Relaxed structures: Fm-3m Ni(111) on F-43m BP(111)B

7 cells of Ni(111) on 4 of BP(111)B, with [12-3] along [10-1]; the film is strained by −1.4% and −1.4% in the plane and +1.5% along its normal. The learned potential PET-MAD placed the film on the substrate, for up to three pairs of terminations. DFT then relaxed up to 6 Å on each side of the interface, with the rest of the substrate held and the rest of the film rigid, and the same atoms of each slab alone.

The strained slab of Fm-3m Ni(111) alone (Ni42), relaxed in r2SCAN+rVV10:
42
Lattice="6.4021 0 0 -3.201 5.5444 0 0 0 24" pbc="T T F"
Ni 3.651 0.522 6.97
Ni -0.465 1.314 6.97
Ni 1.822 2.106 6.97
Ni 4.108 2.898 6.97
Ni -0.008 3.69 6.97
Ni 2.279 4.482 6.97
Ni -1.837 5.274 6.97
Ni 5.019 0.255 8.97
Ni 0.904 1.048 8.97
Ni 3.19 1.839 8.97
Ni -0.925 2.632 8.97
Ni 1.361 3.424 8.97
Ni 3.647 4.216 8.97
Ni -0.468 5.008 8.97
Ni 2.277 0.785 10.989
Ni 4.563 1.577 10.989
Ni 0.447 2.369 10.989
Ni 2.734 3.161 10.989
Ni -1.382 3.953 10.989
Ni 0.905 4.745 10.989
Ni 3.191 5.537 10.989
Ni 3.65 0.523 13.016
Ni -0.466 1.315 13.016
Ni 1.821 2.107 13.016
Ni 4.107 2.899 13.016
Ni -0.009 3.691 13.016
Ni 2.278 4.483 13.016
Ni -1.838 5.275 13.016
Ni 5.021 0.259 15.049
Ni 0.906 1.051 15.049
Ni 3.192 1.843 15.049
Ni -0.923 2.635 15.049
Ni 1.363 3.427 15.049
Ni 3.65 4.219 15.049
Ni -0.466 5.011 15.049
Ni 2.278 0.787 17.082
Ni 4.564 1.579 17.082
Ni 0.449 2.371 17.082
Ni 2.735 3.163 17.082
Ni -1.381 3.955 17.082
Ni 0.906 4.747 17.082
Ni 3.192 5.539 17.082

The interface (B36Ni42P36), relaxed in r2SCAN+rVV10:
114
Lattice="6.4021 0 0 -3.201 5.5444 0 0 0 50.4" pbc="T T F"
P 1.602 4.63 7.616
B 4.812 0.741 8.988
B 0.168 3.811 8.989
B 3.041 3.795 8.989
B 1.608 0.942 9.267
P -0.006 1.873 9.474
P 3.224 1.863 9.471
P -1.597 4.618 9.466
P 1.609 4.624 9.987
B -0.007 1.842 11.577
B 3.207 1.867 11.574
B -1.594 4.613 11.561
B 1.591 4.623 11.844
P -1.598 2.775 12.237
P 3.176 0.03 12.278
P 1.596 2.757 12.285
P -3.175 5.539 12.279
B 0 0 14.236
B 3.201 0 14.236
B -1.6 2.772 14.236
B 1.601 2.772 14.236
P 1.601 0.924 14.889
P 4.802 0.924 14.889
P 0 3.696 14.889
P 3.201 3.696 14.889
B 1.601 0.924 16.849
B 4.802 0.924 16.849
B 0 3.696 16.849
B 3.201 3.696 16.849
P 0 1.848 17.503
P 3.201 1.848 17.503
P -1.601 4.62 17.503
P 1.601 4.62 17.503
B 0 1.848 19.463
B 3.201 1.848 19.463
B -1.601 4.62 19.463
B 1.601 4.62 19.463
P 0 0 20.116
P 3.201 0 20.116
P -1.6 2.772 20.116
P 1.601 2.772 20.116
B 0 0 22.077
B 3.201 0 22.077
B -1.601 2.772 22.077
B 1.601 2.772 22.077
P 1.601 0.924 22.73
P 4.802 0.924 22.73
P 0 3.696 22.73
P 3.201 3.696 22.73
B 1.601 0.924 24.69
B 4.802 0.924 24.69
B 0 3.696 24.69
B 3.201 3.696 24.69
P 0 1.848 25.344
P 3.201 1.848 25.344
P -1.601 4.62 25.344
P 1.601 4.62 25.344
B 3.199 1.847 27.21
B -0.011 1.848 27.343
B -1.597 4.626 27.343
B 1.602 4.61 27.343
P 3.216 0.043 27.967
P 1.63 2.734 27.966
P 4.752 2.763 27.967
P 3.199 5.543 27.968
B 3.226 0.735 29.807
B 2.222 2.376 29.804
B 4.145 2.427 29.806
B 3.197 5.543 29.898
P 1.572 0.777 30.774
P 4.937 0.975 30.772
P 3.079 3.789 30.773
Ni 3.649 0.494 32.572
Ni 1.789 2.126 32.578
Ni 4.131 2.922 32.576
Ni -0.488 1.335 32.705
Ni -0.01 3.695 32.717
Ni 2.271 4.463 32.702
Ni -1.816 5.289 32.705
Ni 6.391 0.001 34.716
Ni 2.284 0.799 34.664
Ni 4.552 1.588 34.664
Ni 0.453 2.375 34.683
Ni 2.735 3.161 34.664
Ni -1.388 3.956 34.684
Ni 0.902 4.761 34.682
Ni 5.014 0.267 36.691
Ni 0.908 1.065 36.692
Ni 3.191 1.851 36.685
Ni -0.924 2.638 36.692
Ni 1.366 3.438 36.692
Ni 3.653 4.222 36.692
Ni -0.472 5.021 36.692
Ni 3.649 0.533 38.707
Ni -0.467 1.325 38.707
Ni 1.82 2.117 38.707
Ni 4.106 2.909 38.707
Ni -0.01 3.701 38.707
Ni 2.277 4.493 38.707
Ni -1.839 5.285 38.707
Ni 6.392 0.005 40.739
Ni 2.277 0.797 40.739
Ni 4.563 1.589 40.739
Ni 0.448 2.381 40.739
Ni 2.734 3.173 40.739
Ni -1.381 3.965 40.739
Ni 0.905 4.757 40.739
Ni 5.021 0.269 42.772
Ni 0.905 1.061 42.772
Ni 3.191 1.853 42.772
Ni -0.924 2.645 42.772
Ni 1.362 3.437 42.772
Ni 3.649 4.229 42.772
Ni -0.467 5.021 42.772
